Relaxed structures: Pnma NiSi(011) on Pnma Ni3B(001)

1 cell of NiSi(011) on 1 of Ni3B(001), with [100] along [100]; the film is strained by +0.8% and +0.6% in the plane and −0.4% along its normal. The learned potential PET-MAD placed the film on the substrate, for up to three pairs of terminations. DFT then relaxed up to 6 Å on each side of the interface, with the rest of the substrate held and the rest of the film rigid, and the same atoms of each slab alone.

The interface (12 B, 56 Ni and 20 Si atoms), relaxed in r2SCAN+rVV10:
88
Lattice="5.1392 0 0 0 6.5398 0 0 0 40.32" pbc="T T F"
Ni 0.966 0.426 7.291
Ni 0.967 2.844 7.291
Ni 2.381 4.905 7.46
B 4.583 1.635 7.671
B 0.545 4.904 7.98
Ni 2.759 1.635 8.399
Ni 4.202 3.648 8.445
Ni 4.203 6.161 8.446
Ni 1.621 3.666 9.364
Ni 1.62 6.143 9.363
Ni 0.141 1.635 9.513
B 3.162 4.904 9.686
B 1.98 1.635 10.29
Ni 4.972 4.905 10.561
Ni 3.497 0.395 10.667
Ni 3.498 2.876 10.668
Ni 0.933 0.396 11.511
Ni 0.932 2.874 11.51
Ni 2.424 4.905 11.577
B 4.536 1.635 11.886
B 0.605 4.905 12.425
Ni 2.708 1.635 12.723
Ni 4.213 3.674 12.828
Ni 4.213 6.136 12.828
Ni 1.643 3.674 13.653
Ni 1.643 6.136 13.653
Ni 0.138 1.635 13.757
B 3.174 4.905 14.056
B 1.962 1.631 14.602
Ni 4.993 4.909 14.909
Ni 3.509 0.403 14.976
Ni 3.498 2.869 14.98
Ni 0.897 0.401 15.826
Ni 0.886 2.871 15.805
Ni 2.398 4.922 15.891
B 4.532 1.633 16.261
B 0.579 4.903 16.799
Ni 2.697 1.622 16.957
Ni 4.161 3.642 17.161
Ni 4.179 6.155 17.174
Ni 1.753 3.639 17.908
Ni 1.742 6.169 17.998
Ni 0.148 1.676 18.214
B 3.196 4.894 18.533
B 2.134 1.571 18.822
Ni 5.102 4.844 19.017
Ni 3.533 0.227 19.515
Ni 3.364 3.028 19.572
Si 0.647 0.174 19.966
Si 1.014 3.094 19.988
Ni 2.143 5.065 20.688
Ni 4.729 1.839 21.123
Ni 2.133 1.327 21.252
Ni 4.809 4.521 21.365
Si 3.082 3.274 21.942
Si 3.733 6.42 21.909
Si 1.321 4.79 22.884
Si 0.592 1.469 23.017
Ni 4.745 3.432 23.72
Ni 2.263 0.18 23.757
Ni 2.179 2.872 24.041
Ni 4.81 6.084 23.986
Si 3.872 1.524 24.804
Si 3.127 4.805 24.812
Si 0.557 3.13 25.782
Si 1.273 6.399 25.783
Ni 2.239 1.813 26.546
Ni 4.729 5.084 26.548
Ni 4.809 1.25 26.898
Ni 2.162 4.518 26.9
Si 3.847 3.204 27.663
Si 3.124 6.475 27.663
Si 1.266 1.527 28.611
Si 0.563 4.798 28.611
Ni 4.746 0.199 29.387
Ni 2.222 3.468 29.388
Ni 4.82 2.898 29.711
Ni 2.15 6.166 29.711
Si 3.142 1.572 30.418
Si 3.827 4.842 30.417
Si 1.255 3.017 31.502
Si 0.575 6.289 31.503
Ni 4.697 1.693 32.149
Ni 2.271 4.963 32.149
Ni 2.203 1.058 32.393
Ni 4.767 4.329 32.389
Si 3.087 3.021 33.1
Si 3.881 6.289 33.106

The slab of Pnma Ni3B(001) alone (12 B and 36 Ni atoms), relaxed in r2SCAN+rVV10:
48
Lattice="5.1392 0 0 0 6.5398 0 0 0 25.6" pbc="T T F"
Ni 0.966 0.426 6.848
Ni 0.967 2.844 6.848
Ni 2.381 4.905 7.017
B 4.583 1.635 7.228
B 0.545 4.904 7.537
Ni 2.759 1.635 7.956
Ni 4.202 3.648 8.002
Ni 4.203 6.161 8.003
Ni 1.621 3.666 8.921
Ni 1.62 6.143 8.92
Ni 0.141 1.635 9.07
B 3.162 4.904 9.243
B 1.98 1.635 9.847
Ni 4.972 4.905 10.118
Ni 3.497 0.395 10.224
Ni 3.498 2.876 10.225
Ni 0.933 0.396 11.068
Ni 0.932 2.874 11.067
Ni 2.424 4.905 11.134
B 4.536 1.635 11.443
B 0.605 4.905 11.982
Ni 2.708 1.635 12.28
Ni 4.213 3.674 12.385
Ni 4.213 6.136 12.385
Ni 1.643 3.674 13.21
Ni 1.643 6.136 13.21
Ni 0.138 1.635 13.314
B 3.174 4.905 13.613
B 1.967 1.635 14.152
Ni 3.496 0.396 14.532
Ni 3.495 2.874 14.531
Ni 5.004 4.905 14.461
Ni 0.922 0.396 15.368
Ni 0.922 2.874 15.367
Ni 2.403 4.905 15.489
B 4.547 1.635 15.748
B 0.593 4.905 16.366
Ni 2.706 1.635 16.537
Ni 4.196 3.664 16.68
Ni 4.196 6.144 16.68
Ni 0.178 1.635 17.639
Ni 1.642 3.644 17.592
Ni 1.641 6.166 17.593
B 3.11 4.905 18.076
B 2 1.634 18.374
Ni 4.959 4.904 18.584
Ni 3.53 0.434 18.758
Ni 3.529 2.836 18.758

The strained slab of Pnma NiSi(011) alone (20 Ni and 20 Si atoms), relaxed in r2SCAN+rVV10:
40
Lattice="5.1392 0 0 0 6.5398 0 0 0 25.92" pbc="T T F"
Si 0.53 0.041 6.481
Si 1.308 3.31 6.48
Ni 4.784 1.992 7.265
Ni 2.194 5.262 7.265
Ni 2.139 1.353 7.501
Ni 4.839 4.622 7.5
Si 3.839 0.028 8.148
Si 3.139 3.298 8.147
Si 0.585 1.471 9.219
Si 1.254 4.742 9.218
Ni 2.249 0.145 9.962
Ni 4.729 3.415 9.961
Ni 2.178 2.841 10.277
Ni 4.8 6.111 10.277
Si 3.845 1.514 11.048
Si 3.132 4.784 11.049
Si 0.561 3.106 12.02
Si 1.278 6.374 12.021
Ni 2.243 1.788 12.784
Ni 4.734 5.059 12.785
Ni 4.813 1.226 13.136
Ni 2.167 4.493 13.138
Si 3.851 3.179 13.9
Si 3.128 6.45 13.901
Si 1.27 1.503 14.849
Si 0.568 4.773 14.849
Ni 4.751 0.174 15.625
Ni 2.227 3.444 15.626
Ni 4.824 2.873 15.948
Ni 2.154 6.142 15.949
Si 3.146 1.547 16.656
Si 3.832 4.817 16.655
Si 1.259 2.992 17.74
Si 0.58 6.265 17.74
Ni 4.701 1.668 18.387
Ni 2.275 4.938 18.387
Ni 2.208 1.033 18.631
Ni 4.771 4.304 18.627
Si 3.092 2.996 19.338
Si 3.886 6.264 19.344

The interface (12 B, 56 Ni and 20 Si atoms), relaxed in r2SCAN+rVV10:
88
Lattice="5.1392 0 0 0 6.5398 0 0 0 40.32" pbc="T T F"
B 2.103 1.635 7.325
Ni 3.521 0.394 7.473
Ni 3.521 2.876 7.474
Ni 4.798 4.906 7.463
Ni 0.916 0.376 8.104
Ni 0.916 2.895 8.102
Ni 2.489 4.905 8.376
B 4.573 1.635 8.651
B 0.654 4.905 9.096
Ni 2.706 1.636 9.459
Ni 4.259 3.664 9.595
Ni 4.258 6.145 9.594
Ni 1.63 3.667 10.371
Ni 1.63 6.143 10.37
Ni 0.129 1.635 10.52
B 3.167 4.904 10.79
B 1.958 1.635 11.31
Ni 4.992 4.906 11.639
Ni 3.483 0.401 11.727
Ni 3.483 2.87 11.728
Ni 0.927 0.404 12.549
Ni 0.927 2.866 12.549
Ni 2.431 4.905 12.653
B 4.535 1.635 12.952
B 0.605 4.905 13.484
Ni 2.708 1.635 13.783
Ni 4.213 3.674 13.887
Ni 4.213 6.136 13.887
Ni 1.644 3.673 14.705
Ni 1.65 6.137 14.71
Ni 0.137 1.627 14.834
B 3.178 4.904 15.113
B 1.963 1.625 15.618
Ni 5.019 4.912 15.929
Ni 3.481 2.857 16.038
Ni 3.482 0.406 16.056
Ni 1.005 0.397 16.922
Ni 0.981 2.86 16.878
Ni 2.459 4.907 17.003
B 4.567 1.633 17.2
B 0.677 4.914 17.764
Ni 4.25 3.716 18.133
Ni 2.756 1.648 18.217
Ni 4.266 6.103 18.159
Ni 0.126 1.644 19.056
Ni 1.543 3.665 19.099
B 3.055 4.921 19.234
Ni 1.424 6.137 19.315
Si 3.411 0.367 20.005
Si 3.74 3.032 20.135
Ni 4.702 5.141 20.757
Ni 1.997 1.875 20.933
Ni 2.248 4.593 21.244
Ni 4.651 1.377 21.517
Si 0.524 3.345 21.882
Si 1.181 6.484 21.867
Si 3.796 4.842 22.884
Si 2.959 1.523 22.983
Ni 4.72 0.215 23.746
Ni 2.088 3.525 23.715
Ni 4.652 2.9 23.953
Ni 2.139 6.153 23.999
Si 1.188 1.587 24.789
Si 0.446 4.842 24.779
Si 3.039 3.174 25.759
Si 3.755 6.442 25.76
Ni 4.721 1.857 26.522
Ni 2.072 5.128 26.524
Ni 2.151 1.294 26.875
Ni 4.644 4.561 26.877
Si 1.189 3.247 27.639
Si 0.467 6.518 27.64
Si 3.748 1.571 28.588
Si 3.045 4.842 28.588
Ni 2.089 0.242 29.363
Ni 4.704 3.512 29.364
Ni 2.163 2.942 29.687
Ni 4.632 6.21 29.688
Si 0.484 1.615 30.395
Si 1.17 4.886 30.394
Si 3.737 3.06 31.479
Si 3.057 6.333 31.479
Ni 2.039 1.736 32.125
Ni 4.753 5.006 32.126
Ni 4.685 1.101 32.369
Ni 2.11 4.372 32.366
Si 0.43 3.064 33.077
Si 1.224 6.333 33.082

The slab of Pnma Ni3B(001) alone (12 B and 36 Ni atoms), relaxed in r2SCAN+rVV10:
48
Lattice="5.1392 0 0 0 6.5398 0 0 0 25.6" pbc="T T F"
B 2.103 1.635 6.905
Ni 4.798 4.906 7.043
Ni 3.521 0.394 7.054
Ni 3.521 2.876 7.055
Ni 0.916 0.376 7.685
Ni 0.916 2.895 7.683
Ni 2.489 4.905 7.956
B 4.573 1.635 8.232
B 0.654 4.905 8.676
Ni 2.706 1.636 9.04
Ni 4.259 3.664 9.175
Ni 4.258 6.145 9.175
Ni 1.63 3.667 9.952
Ni 1.63 6.143 9.951
Ni 0.129 1.635 10.101
B 3.167 4.904 10.37
B 1.958 1.635 10.891
Ni 4.992 4.906 11.219
Ni 3.483 0.401 11.307
Ni 3.483 2.87 11.309
Ni 0.927 0.404 12.129
Ni 0.927 2.866 12.129
Ni 2.431 4.905 12.234
B 4.535 1.635 12.533
B 0.605 4.905 13.065
Ni 2.708 1.635 13.364
Ni 4.213 3.674 13.468
Ni 4.213 6.136 13.468
Ni 1.651 3.674 14.291
Ni 1.651 6.136 14.291
Ni 0.141 1.635 14.377
B 3.182 4.905 14.7
B 1.97 1.635 15.235
Ni 5.004 4.905 15.525
Ni 3.502 0.4 15.644
Ni 3.503 2.871 15.643
Ni 0.881 0.404 16.427
Ni 0.882 2.867 16.426
Ni 2.429 4.905 16.549
B 4.474 1.636 16.922
B 0.574 4.907 17.405
Ni 2.643 1.636 17.643
Ni 4.213 3.652 17.898
Ni 4.213 6.161 17.9
Ni 0.323 1.637 18.55
Ni 1.627 3.652 18.551
Ni 1.629 6.161 18.55
B 3.031 4.906 18.687

The interface (12 B, 56 Ni and 20 Si atoms), relaxed in r2SCAN+rVV10:
88
Lattice="5.1392 0 0 0 6.5398 0 0 0 40.32" pbc="T T F"
Ni 3.414 0.432 7.277
Ni 3.413 2.839 7.277
Ni 4.756 4.906 7.257
Ni 0.971 0.394 7.947
Ni 0.97 2.878 7.946
Ni 2.444 4.906 8.101
B 4.56 1.635 8.356
B 0.64 4.904 8.879
Ni 2.718 1.636 9.271
Ni 4.235 3.666 9.341
Ni 4.235 6.144 9.341
Ni 1.645 3.672 10.14
Ni 1.644 6.138 10.14
Ni 0.15 1.635 10.25
B 3.182 4.904 10.564
B 1.965 1.635 11.103
Ni 5.005 4.906 11.385
Ni 3.5 0.401 11.487
Ni 3.5 2.869 11.488
Ni 0.927 0.404 12.311
Ni 0.927 2.866 12.311
Ni 2.431 4.905 12.416
B 4.535 1.635 12.714
B 0.605 4.905 13.247
Ni 2.708 1.635 13.545
Ni 4.213 3.674 13.65
Ni 4.213 6.136 13.65
Ni 1.649 3.678 14.464
Ni 1.642 6.132 14.472
Ni 0.135 1.633 14.609
B 3.181 4.908 14.9
B 1.966 1.645 15.386
Ni 5.024 4.914 15.713
Ni 3.478 0.404 15.794
Ni 3.481 2.882 15.808
Ni 0.985 2.891 16.641
Ni 1.022 0.389 16.669
Ni 2.457 4.913 16.816
B 4.59 1.624 16.868
B 0.667 4.904 17.576
Ni 2.773 1.634 17.911
Ni 4.278 6.119 17.918
Ni 4.26 3.681 17.965
Ni 0.115 1.628 18.739
B 3.055 4.954 18.866
Ni 1.613 3.62 18.956
Ni 1.514 6.166 19.133
B 1.819 1.637 19.688
Si 3.647 2.741 19.984
Si 4.434 6.212 20.142
Ni 2.765 4.798 20.926
Ni 0.216 1.567 21.127
Ni 0.125 4.183 21.139
Ni 2.775 0.91 21.329
Si 1.855 2.933 21.964
Si 1.101 6.068 21.982
Si 3.74 4.388 22.932
Si 4.39 1.083 23.068
Ni 0.231 3.043 23.739
Ni 2.709 6.306 23.76
Ni 2.789 2.484 24.07
Ni 0.153 5.729 24.103
Si 1.834 4.414 24.847
Si 1.123 1.147 24.856
Si 4.401 2.763 25.828
Si 3.685 6.035 25.827
Ni 2.718 1.449 26.592
Ni 0.228 4.717 26.59
Ni 0.151 0.882 26.945
Ni 2.798 4.155 26.943
Si 1.113 2.84 27.708
Si 1.835 6.108 27.707
Si 3.692 1.163 28.656
Si 4.394 4.432 28.656
Ni 2.735 3.103 29.431
Ni 0.211 6.373 29.432
Ni 0.139 2.531 29.756
Ni 2.809 5.803 29.755
Si 1.816 1.207 30.462
Si 1.131 4.476 30.463
Si 3.704 2.654 31.547
Si 4.383 5.921 31.546
Ni 0.26 1.327 32.194
Ni 2.686 4.597 32.193
Ni 2.756 0.694 32.434
Ni 0.192 3.962 32.437
Si 1.076 5.925 33.145
Si 1.871 2.654 33.15

The slab of Pnma Ni3B(001) alone (12 B and 36 Ni atoms), relaxed in r2SCAN+rVV10:
48
Lattice="5.1392 0 0 0 6.5398 0 0 0 25.6" pbc="T T F"
Ni 3.414 0.432 6.813
Ni 3.413 2.839 6.814
Ni 4.756 4.906 6.793
Ni 0.971 0.394 7.484
Ni 0.97 2.878 7.483
Ni 2.444 4.906 7.637
B 4.56 1.635 7.892
B 0.64 4.904 8.415
Ni 2.718 1.636 8.808
Ni 4.235 3.666 8.877
Ni 4.235 6.144 8.877
Ni 1.645 3.672 9.677
Ni 1.644 6.138 9.677
Ni 0.15 1.635 9.787
B 3.182 4.904 10.101
B 1.965 1.635 10.64
Ni 5.005 4.906 10.922
Ni 3.5 0.401 11.024
Ni 3.5 2.869 11.025
Ni 0.927 0.404 11.848
Ni 0.927 2.866 11.848
Ni 2.431 4.905 11.952
B 4.535 1.635 12.251
B 0.605 4.905 12.783
Ni 2.708 1.635 13.082
Ni 4.213 3.674 13.187
Ni 4.213 6.136 13.187
Ni 1.655 3.674 14.004
Ni 1.655 6.135 14.004
Ni 0.142 1.635 14.105
B 3.178 4.905 14.445
B 1.974 1.634 14.966
Ni 5.012 4.904 15.239
Ni 3.504 0.381 15.354
Ni 3.504 2.889 15.354
Ni 0.864 0.383 16.138
Ni 0.864 2.886 16.138
Ni 2.391 4.905 16.336
B 4.543 1.635 16.582
B 0.542 4.905 17.151
Ni 2.688 1.635 17.26
Ni 4.188 3.664 17.619
Ni 4.188 6.145 17.619
Ni 1.619 3.57 18.342
Ni 1.619 6.239 18.342
B 2.978 4.904 18.4
Ni 5.043 1.634 18.491
B 1.71 1.635 18.855
